Relaxed surfaces of Ta3C2AuSn (P2/m)

Miller indices refer to the conventional cell with roughly a = 5.4 Å, b = 3.1 Å, c = 12.1 Å, beta = 98.6°. A slab's termination, or an adsorbate's site, needn't be the most stable one. Unless it was free, the lattice is the bulk crystal's, which may come from another functional.

A (001) slab (2 Au, 4 C, 2 Sn and 6 Ta atoms), relaxed in RPBE:
14
Lattice="3.1727 0 0 0 5.5174 0 0 0 24.8514" pbc="T T F"
Sn 1.586 2.739 7.395
Au 0 5.488 7.703
Ta 1.586 0.91 9.922
Ta 0 3.673 9.938
C 0 1.841 11.088
C 1.586 4.593 11.098
Ta 0 0 12.426
Ta 1.586 2.759 12.426
C 1.586 0.924 13.753
C 0 3.676 13.763
Ta 0 1.844 14.914
Ta 1.586 4.607 14.93
Au 0 0.029 17.148
Sn 1.586 2.779 17.456

A (001) slab with H added as an adsorbate (4 Au, 8 C, 1 H, 4 Sn and 12 Ta atoms), relaxed in RPBE with the first 16 atoms held:
29
Lattice="-6.3454 0 0 -3.1727 -5.5174 0 0 0 24.8514" pbc="T T F"
Sn -7.932 -2.779 6.145
Sn -4.759 -2.779 6.145
Au -6.345 -0.029 6.453
Au -3.173 -0.029 6.453
Ta -7.932 -4.607 8.672
Ta -4.759 -4.607 8.672
Ta -6.345 -1.844 8.688
Ta -3.173 -1.844 8.688
C -6.345 -3.676 9.838
C -3.173 -3.676 9.838
C -4.759 -0.924 9.848
C -1.586 -0.924 9.848
Ta -4.759 -2.759 11.176
Ta -1.586 -2.759 11.176
Ta -3.173 0 11.176
Ta 0 0 11.176
C -7.938 -4.591 12.5
C -4.753 -4.59 12.5
C -6.346 -1.836 12.506
C -3.173 -1.841 12.518
Ta -6.345 -3.686 13.653
Ta -3.172 -3.674 13.692
Ta -4.755 -0.898 13.677
Ta -1.59 -0.898 13.677
Au -6.341 -0.032 15.899
Au -6.345 -5.474 16.02
Sn -4.773 -2.753 16.205
Sn -7.923 -2.748 16.214
H -3.166 -0.009 17.673

A (001) slab with H added as an adsorbate (4 Au, 8 C, 1 H, 4 Sn and 12 Ta atoms), relaxed in RPBE with the first 16 atoms held:
29
Lattice="-6.3454 0 0 -3.1727 -5.5174 0 0 0 24.8514" pbc="T T F"
Sn -7.932 -2.779 6.145
Sn -4.759 -2.779 6.145
Au -6.345 -0.029 6.453
Au -3.173 -0.029 6.453
Ta -7.932 -4.607 8.672
Ta -4.759 -4.607 8.672
Ta -6.345 -1.844 8.688
Ta -3.173 -1.844 8.688
C -6.345 -3.676 9.838
C -3.173 -3.676 9.838
C -4.759 -0.924 9.848
C -1.586 -0.924 9.848
Ta -4.759 -2.759 11.176
Ta -1.586 -2.759 11.176
Ta -3.173 0 11.176
Ta 0 0 11.176
C -7.932 -4.582 12.492
C -4.759 -4.594 12.525
C -6.346 -1.844 12.513
C -3.172 -1.844 12.513
Ta -4.759 -0.898 13.642
Ta -6.347 -3.667 13.689
Ta -3.171 -3.667 13.689
Ta -1.586 -0.917 13.675
Au -6.356 -0.081 15.885
Au -3.162 -0.081 15.885
Sn -7.932 -2.812 16.089
Sn -4.759 -2.78 16.198
H -7.932 -2.938 17.818

A (001) slab with H added as an adsorbate (4 Au, 8 C, 1 H, 4 Sn and 12 Ta atoms), relaxed in RPBE with the first 16 atoms held:
29
Lattice="-6.3454 0 0 -3.1727 -5.5174 0 0 0 24.8514" pbc="T T F"
Sn -7.932 -2.779 6.145
Sn -4.759 -2.779 6.145
Au -6.345 -0.029 6.453
Au -3.173 -0.029 6.453
Ta -7.932 -4.607 8.672
Ta -4.759 -4.607 8.672
Ta -6.345 -1.844 8.688
Ta -3.173 -1.844 8.688
C -6.345 -3.676 9.838
C -3.173 -3.676 9.838
C -4.759 -0.924 9.848
C -1.586 -0.924 9.848
Ta -4.759 -2.759 11.176
Ta -1.586 -2.759 11.176
Ta -3.173 0 11.176
Ta 0 0 11.176
C -7.932 -4.606 12.507
C -4.759 -4.59 12.524
C -6.349 -1.84 12.514
C -3.169 -1.84 12.514
Ta -6.361 -3.658 13.712
Ta -3.158 -3.658 13.712
Ta -4.759 -0.917 13.702
Ta -1.586 -0.894 13.669
Au -6.477 -1.4 15.996
Au -3.041 -1.4 15.996
Sn -7.932 -4.541 16.275
Sn -4.759 -3.674 16.266
H -1.586 -1.165 17.105

A (001) slab (4 Au, 8 C, 4 Sn and 12 Ta atoms), relaxed in RPBE with the first 16 atoms held:
28
Lattice="-6.3454 0 0 -3.1727 -5.5174 0 0 0 24.8514" pbc="T T F"
Sn -7.932 -2.779 6.145
Sn -4.759 -2.779 6.145
Au -6.345 -0.029 6.453
Au -3.173 -0.029 6.453
Ta -7.932 -4.607 8.672
Ta -4.759 -4.607 8.672
Ta -6.345 -1.844 8.688
Ta -3.173 -1.844 8.688
C -6.345 -3.676 9.838
C -3.173 -3.676 9.838
C -4.759 -0.924 9.848
C -1.586 -0.924 9.848
Ta -4.759 -2.759 11.176
Ta -1.586 -2.759 11.176
Ta -3.173 0 11.176
Ta 0 0 11.176
C -7.932 -4.604 12.51
C -4.759 -4.604 12.51
C -6.346 -1.831 12.516
C -3.172 -1.831 12.516
Ta -6.345 -3.687 13.688
Ta -3.173 -3.687 13.688
Ta -4.759 -0.907 13.706
Ta -1.586 -0.906 13.707
Au -6.351 -1.876 15.916
Au -3.167 -1.876 15.916
Sn -4.759 -4.645 16.247
Sn -7.932 -4.655 16.251
